Relaxed structures: Pm-3m LaSn3(110) on Imm2 Cu2GeTe3(010)

3 cells of LaSn3(110) on 4 of Cu2GeTe3(010), with [1-11] along [100]; the film is strained by +3.4% and +0.5% in the plane and −1.1% along its normal. The learned potential PET-MAD placed the film on the substrate, for up to three pairs of terminations. DFT then relaxed up to 6 Å on each side of the interface, with the rest of the substrate held and the rest of the film rigid, and the same atoms of each slab alone.

The interface (16 Cu, 8 Ge, 12 La, 36 Sn and 24 Te atoms), relaxed in r2SCAN+rVV10:
96
Lattice="8.5597 0 0 0 11.7723 0 0 0 38.4" pbc="T T F"
Te 2.133 4.366 7.014
Te 6.413 4.366 7.014
Te 2.133 10.252 7.014
Te 6.413 10.252 7.014
Cu 4.275 5.487 7.694
Cu 8.555 5.487 7.694
Cu 4.275 11.373 7.694
Cu 8.555 11.373 7.694
Te 4.277 1.495 9.314
Te 8.557 1.495 9.314
Ge 2.137 3.132 9.268
Ge 6.417 3.132 9.268
Te 4.277 7.381 9.314
Te 8.557 7.381 9.314
Ge 2.137 9.018 9.268
Ge 6.417 9.018 9.268
Cu 0.002 0.016 11.393
Cu 4.282 0.016 11.393
Cu 0.002 5.902 11.393
Cu 4.282 5.902 11.393
Te 2.141 4.535 11.469
Te 6.421 4.535 11.469
Te 2.141 10.421 11.469
Te 6.421 10.421 11.469
Te 0.028 1.498 13.442
Te 4.279 1.577 13.402
Cu 6.461 2.867 13.376
Te 0.027 7.468 13.397
Te 4.238 7.489 13.4
Cu 6.409 8.79 13.427
Cu 2.142 2.933 13.468
Cu 2.113 8.933 13.601
Ge 4.17 0.075 15.541
Te 6.588 4.295 15.47
Te 2.515 4.463 15.52
Ge 0.176 5.909 15.492
Te 6.247 10.191 15.575
Ge 4.557 6.314 15.755
Te 1.848 10.425 15.756
Ge 8.203 0.483 15.86
Cu 7.088 2.308 17.076
Te 8.132 7.542 17.519
Cu 5.854 8.832 17.726
Te 4.634 1.46 17.805
Cu 2.991 3.448 17.842
Cu 1.481 9.309 18.098
Te 3.588 7.793 18.44
Te 0.526 3.266 18.513
Sn 0.621 11.441 19.773
La 1.016 6.269 20.044
Sn 7.112 9.114 20.044
La 3.894 10.575 20.038
Sn 3.902 4.464 20.102
La 6.676 2.518 20.26
Sn 6.595 5.52 21.619
Sn 3.838 7.441 21.639
Sn 3.676 1.686 21.711
Sn 1.013 3.43 21.774
Sn 1.147 9.278 21.77
Sn 6.629 11.456 21.801
La 6.66 8.394 23.341
La 0.961 0.559 23.353
Sn 6.68 2.658 23.443
La 3.802 4.565 23.43
Sn 0.928 6.384 23.365
Sn 3.872 10.458 23.374
Sn 3.818 1.571 24.991
Sn 0.965 3.533 24.991
Sn 6.671 5.495 24.991
Sn 3.818 7.457 24.991
Sn 0.965 9.419 24.991
Sn 6.671 11.381 24.991
Sn 0.965 0.59 26.662
La 6.671 2.552 26.662
Sn 3.818 4.514 26.662
La 0.965 6.476 26.662
Sn 6.671 8.438 26.662
La 3.818 10.4 26.662
Sn 3.781 1.601 28.278
Sn 1.012 3.504 28.272
Sn 6.634 5.525 28.278
Sn 3.866 7.428 28.272
Sn 0.928 9.449 28.278
Sn 6.719 11.352 28.272
La 0.969 0.592 29.959
La 3.822 4.516 29.959
La 6.676 8.44 29.959
Sn 6.671 2.55 30.067
Sn 0.965 6.475 30.067
Sn 3.818 10.399 30.067
Sn 4.059 1.422 31.443
Sn 0.731 3.685 31.422
Sn 6.912 5.346 31.443
Sn 3.584 7.609 31.422
Sn 1.206 9.27 31.443
Sn 6.438 11.533 31.422

The strained slab of Pm-3m LaSn3(110) alone (12 La and 36 Sn atoms), relaxed in r2SCAN+rVV10:
48
Lattice="8.5597 0 0 0 11.7723 0 0 0 25.6" pbc="T T F"
Sn 0.951 0.613 7.077
Sn 3.804 4.537 7.077
Sn 6.657 8.461 7.077
La 6.659 2.579 7.384
La 0.953 6.503 7.384
La 3.806 10.427 7.384
Sn 3.674 1.696 8.637
Sn 1.088 3.459 8.635
Sn 6.528 5.62 8.637
Sn 3.941 7.383 8.635
Sn 0.821 9.544 8.637
Sn 6.794 11.307 8.635
La 0.957 0.618 10.534
Sn 6.658 2.576 10.534
La 3.81 4.542 10.534
Sn 0.952 6.5 10.534
La 6.663 8.466 10.534
Sn 3.805 10.425 10.534
Sn 3.811 1.597 12.097
Sn 0.957 3.559 12.097
Sn 6.664 5.521 12.097
Sn 3.811 7.483 12.097
Sn 0.957 9.445 12.097
Sn 6.664 11.407 12.097
Sn 0.957 0.616 13.768
La 6.664 2.578 13.768
Sn 3.811 4.54 13.768
La 0.957 6.502 13.768
Sn 6.664 8.464 13.768
La 3.811 10.426 13.768
Sn 3.773 1.627 15.383
Sn 1.005 3.53 15.378
Sn 6.627 5.551 15.383
Sn 3.858 7.454 15.378
Sn 0.92 9.475 15.383
Sn 6.712 11.378 15.378
La 0.962 0.618 17.064
La 3.815 4.542 17.064
La 6.668 8.466 17.064
Sn 6.664 2.576 17.173
Sn 0.957 6.501 17.173
Sn 3.81 10.425 17.173
Sn 4.052 1.448 18.549
Sn 0.724 3.711 18.527
Sn 6.905 5.372 18.549
Sn 3.577 7.635 18.527
Sn 1.198 9.296 18.549
Sn 6.43 11.559 18.527

The interface (16 Cu, 8 Ge, 12 La, 36 Sn and 24 Te atoms), relaxed in r2SCAN+rVV10:
96
Lattice="8.5597 0 0 0 11.7723 0 0 0 38.4" pbc="T T F"
Te 2.133 4.366 6.798
Te 6.413 4.366 6.798
Te 2.133 10.252 6.798
Te 6.413 10.252 6.798
Cu 4.275 5.487 7.477
Cu 8.555 5.487 7.477
Cu 4.275 11.373 7.477
Cu 8.555 11.373 7.477
Te 4.277 1.495 9.097
Te 8.557 1.495 9.097
Ge 2.137 3.132 9.051
Ge 6.417 3.132 9.051
Te 4.277 7.381 9.097
Te 8.557 7.381 9.097
Ge 2.137 9.018 9.051
Ge 6.417 9.018 9.051
Cu 0.002 0.016 11.177
Cu 4.282 0.016 11.177
Cu 0.002 5.902 11.177
Cu 4.282 5.902 11.177
Te 2.141 4.535 11.253
Te 6.421 4.535 11.253
Te 2.141 10.421 11.253
Te 6.421 10.421 11.253
Cu 6.394 2.826 13.142
Te 0.017 7.528 13.126
Te 0.013 1.548 13.211
Te 4.253 7.454 13.178
Cu 6.397 8.809 13.223
Te 4.261 1.485 13.306
Cu 2.158 2.931 13.276
Cu 2.156 8.863 13.257
Te 6.502 4.394 15.176
Ge 4.227 5.931 15.291
Ge 0.005 6.144 15.299
Te 2.183 10.344 15.341
Ge 8.505 0.097 15.391
Te 1.99 4.331 15.433
Te 6.372 10.227 15.354
Ge 4.318 0.395 15.771
Cu 6.719 3.314 17.433
Te 4.361 7.466 17.413
Cu 2.196 8.863 17.39
Cu 6.601 8.952 17.648
Te 8.473 1.471 17.734
Te 0.123 7.44 17.68
Cu 1.716 3.293 17.899
Te 4.271 3.422 18.301
Sn 5.782 11.104 18.855
Sn 6.879 5.373 19.152
Sn 3.171 10.273 19.278
Sn 2.612 1.316 20.011
La 3.256 6.047 20.182
La 0.134 10.155 20.206
Sn 0.674 3.88 20.296
Sn 5.943 8.225 20.309
La 6.152 2.209 20.462
Sn 0.263 7.104 21.718
Sn 3.066 9.067 22.026
Sn 5.953 11.007 21.975
Sn 0.288 1.153 22.113
Sn 3.326 3.304 22.156
Sn 5.934 5.154 22.157
Sn 0.382 9.993 23.545
La 0.383 4.237 23.65
Sn 3.069 6.331 23.56
La 3.233 0.291 23.679
Sn 6.088 2.272 23.678
La 6.081 8.126 23.71
Sn 0.348 1.248 25.319
Sn 3.201 3.21 25.319
Sn 6.055 5.172 25.319
Sn 0.348 7.134 25.319
Sn 3.201 9.096 25.319
Sn 6.055 11.058 25.319
Sn 3.188 0.324 26.946
La 6.092 2.24 26.909
Sn 0.335 4.248 26.946
La 3.239 6.164 26.909
Sn 6.041 8.172 26.946
La 0.386 10.088 26.909
Sn 3.172 3.209 28.511
Sn 0.319 7.133 28.511
Sn 6.026 11.057 28.511
Sn 0.201 1.096 28.705
Sn 5.908 5.02 28.705
Sn 3.055 8.944 28.705
La 3.209 0.287 30.147
La 0.356 4.212 30.147
La 6.062 8.136 30.147
Sn 5.953 2.377 30.595
Sn 3.1 6.301 30.595
Sn 0.246 10.225 30.595
Sn 0.174 1.268 31.661
Sn 5.88 5.192 31.661
Sn 3.027 9.116 31.661

The strained slab of Pm-3m LaSn3(110) alone (12 La and 36 Sn atoms), relaxed in r2SCAN+rVV10:
48
Lattice="8.5597 0 0 0 11.7723 0 0 0 25.92" pbc="T T F"
Sn 6.226 5.321 6.613
Sn 5.894 10.896 6.58
Sn 3.499 9.177 6.674
Sn 6.196 8.019 7.823
Sn 3.329 0.159 7.928
Sn 0.205 4.501 7.926
La 6.02 2.288 8.111
La 3.236 6.145 8.097
La 0.367 10.085 8.136
Sn 0.351 7.122 9.603
Sn 0.301 1.271 9.713
Sn 3.175 3.218 9.66
Sn 6.118 5.234 9.69
Sn 5.956 11.069 9.677
Sn 3.166 9.123 9.774
Sn 6.043 2.254 11.312
Sn 3.15 6.161 11.305
Sn 0.316 10.154 11.332
La 3.198 0.321 11.41
La 0.335 4.197 11.391
La 6.067 8.114 11.369
Sn 0.322 1.253 13.015
Sn 3.175 3.215 13.015
Sn 6.028 5.177 13.015
Sn 0.322 7.139 13.015
Sn 3.175 9.101 13.015
Sn 6.028 11.063 13.015
Sn 3.162 0.329 14.642
La 6.066 2.245 14.605
Sn 0.308 4.253 14.642
La 3.212 6.169 14.605
Sn 6.015 8.177 14.642
La 0.359 10.093 14.605
Sn 3.146 3.214 16.207
Sn 0.293 7.138 16.207
Sn 5.999 11.062 16.207
Sn 0.175 1.101 16.401
Sn 5.881 5.025 16.401
Sn 3.028 8.949 16.401
La 3.183 0.292 17.843
La 0.33 4.216 17.843
La 6.036 8.14 17.843
Sn 5.926 2.382 18.291
Sn 3.073 6.306 18.291
Sn 0.22 10.23 18.291
Sn 0.147 1.273 19.356
Sn 5.854 5.197 19.356
Sn 3.001 9.121 19.356

The interface (16 Cu, 8 Ge, 12 La, 36 Sn and 24 Te atoms), relaxed in r2SCAN+rVV10:
96
Lattice="8.5597 0 0 0 11.7723 0 0 0 38.4" pbc="T T F"
Te 2.133 4.366 6.89
Te 6.413 4.366 6.89
Te 2.133 10.252 6.89
Te 6.413 10.252 6.89
Cu 4.275 5.487 7.57
Cu 8.555 5.487 7.57
Cu 4.275 11.373 7.57
Cu 8.555 11.373 7.57
Ge 2.137 3.132 9.144
Ge 6.417 3.132 9.144
Ge 2.137 9.018 9.144
Ge 6.417 9.018 9.144
Te 4.277 1.495 9.19
Te 8.557 1.495 9.19
Te 4.277 7.381 9.19
Te 8.557 7.381 9.19
Cu 0.002 0.016 11.269
Cu 4.282 0.016 11.269
Te 2.141 4.535 11.345
Te 6.421 4.535 11.345
Cu 0.002 5.902 11.269
Cu 4.282 5.902 11.269
Te 2.141 10.421 11.345
Te 6.421 10.421 11.345
Te 0.015 7.512 13.24
Te 0.004 1.598 13.264
Te 4.262 1.57 13.27
Cu 6.4 2.918 13.321
Te 4.264 7.466 13.292
Cu 6.403 8.818 13.337
Cu 2.144 2.957 13.361
Cu 2.155 8.881 13.404
Te 6.457 4.351 15.437
Ge 8.532 6.036 15.364
Ge 4.293 0.151 15.461
Ge 8.5 0.195 15.46
Te 2.099 4.392 15.481
Ge 4.309 6.078 15.519
Te 6.435 10.229 15.476
Te 2.084 10.29 15.554
Te 4.358 1.889 17.496
Cu 1.998 2.818 17.456
Cu 2.02 8.703 17.539
Te 4.357 7.775 17.647
Cu 6.611 3.177 17.69
Te 8.512 7.251 17.665
Cu 6.616 8.977 17.679
Te 8.47 1.452 17.81
Sn 6.881 4.661 19.863
Sn 7.377 10.249 19.897
Sn 4.163 0.651 20.14
Sn 1.794 2.546 20.155
Sn 4.456 6.274 20.159
Sn 1.362 8.772 20.159
Sn 7.173 7.47 21.359
Sn 1.463 11.504 21.417
La 7.244 1.592 21.524
Sn 4.409 3.451 21.455
La 1.422 5.55 21.568
La 4.348 9.43 21.569
Sn 7.175 4.521 23.187
Sn 7.172 10.442 23.179
Sn 4.475 0.547 23.349
Sn 1.329 2.662 23.339
Sn 1.539 8.424 23.292
Sn 4.196 6.56 23.355
Sn 7.171 1.594 24.861
La 4.318 3.556 24.861
Sn 1.464 5.518 24.861
La 7.171 7.48 24.861
Sn 4.318 9.442 24.861
La 1.464 11.404 24.861
Sn 4.318 0.613 26.532
Sn 1.464 2.575 26.532
Sn 7.171 4.537 26.532
Sn 4.318 6.499 26.532
Sn 1.464 8.461 26.532
Sn 7.171 10.423 26.532
La 7.169 1.592 28.076
Sn 4.319 3.553 28.085
La 1.462 5.516 28.076
Sn 7.172 7.477 28.085
La 4.315 9.44 28.076
Sn 1.466 11.401 28.085
Sn 4.473 0.491 30.024
Sn 1.311 2.691 30.017
Sn 7.326 4.415 30.024
Sn 4.164 6.615 30.017
Sn 1.619 8.34 30.024
Sn 7.017 10.54 30.017
La 4.314 3.554 31.213
La 7.167 7.478 31.213
La 1.461 11.402 31.213
Sn 7.157 1.584 31.582
Sn 1.45 5.508 31.582
Sn 4.304 9.432 31.582

The strained slab of Pm-3m LaSn3(110) alone (12 La and 36 Sn atoms), relaxed in r2SCAN+rVV10:
48
Lattice="8.5597 0 0 0 11.7723 0 0 0 25.6" pbc="T T F"
Sn 4.08 0.82 7.069
Sn 1.707 2.459 7.065
Sn 6.933 4.745 7.068
Sn 4.56 6.383 7.065
Sn 1.227 8.669 7.068
Sn 7.413 10.307 7.065
Sn 4.32 3.602 8.397
Sn 7.173 7.527 8.396
Sn 1.466 11.451 8.396
La 7.174 1.64 8.546
La 1.467 5.563 8.546
La 4.32 9.488 8.546
Sn 4.393 0.619 10.225
Sn 1.396 2.658 10.22
Sn 7.246 4.543 10.225
Sn 4.25 6.582 10.22
Sn 1.539 8.467 10.225
Sn 7.103 10.506 10.22
Sn 7.171 1.64 11.828
La 4.317 3.602 11.828
Sn 1.464 5.564 11.828
La 7.171 7.526 11.828
Sn 4.317 9.488 11.828
La 1.464 11.45 11.828
Sn 4.317 0.659 13.499
Sn 1.464 2.621 13.499
Sn 7.171 4.583 13.499
Sn 4.317 6.545 13.499
Sn 1.464 8.507 13.499
Sn 7.171 10.469 13.499
La 7.168 1.638 15.043
La 1.462 5.562 15.043
La 4.315 9.486 15.043
Sn 4.319 3.599 15.052
Sn 7.172 7.523 15.052
Sn 1.465 11.447 15.052
Sn 4.472 0.537 16.991
Sn 1.31 2.737 16.985
Sn 7.325 4.461 16.991
Sn 4.164 6.661 16.985
Sn 1.619 8.385 16.991
Sn 7.017 10.585 16.985
La 4.314 3.6 18.18
La 7.167 7.524 18.18
La 1.46 11.448 18.18
Sn 7.157 1.629 18.549
Sn 1.45 5.553 18.549
Sn 4.303 9.478 18.549
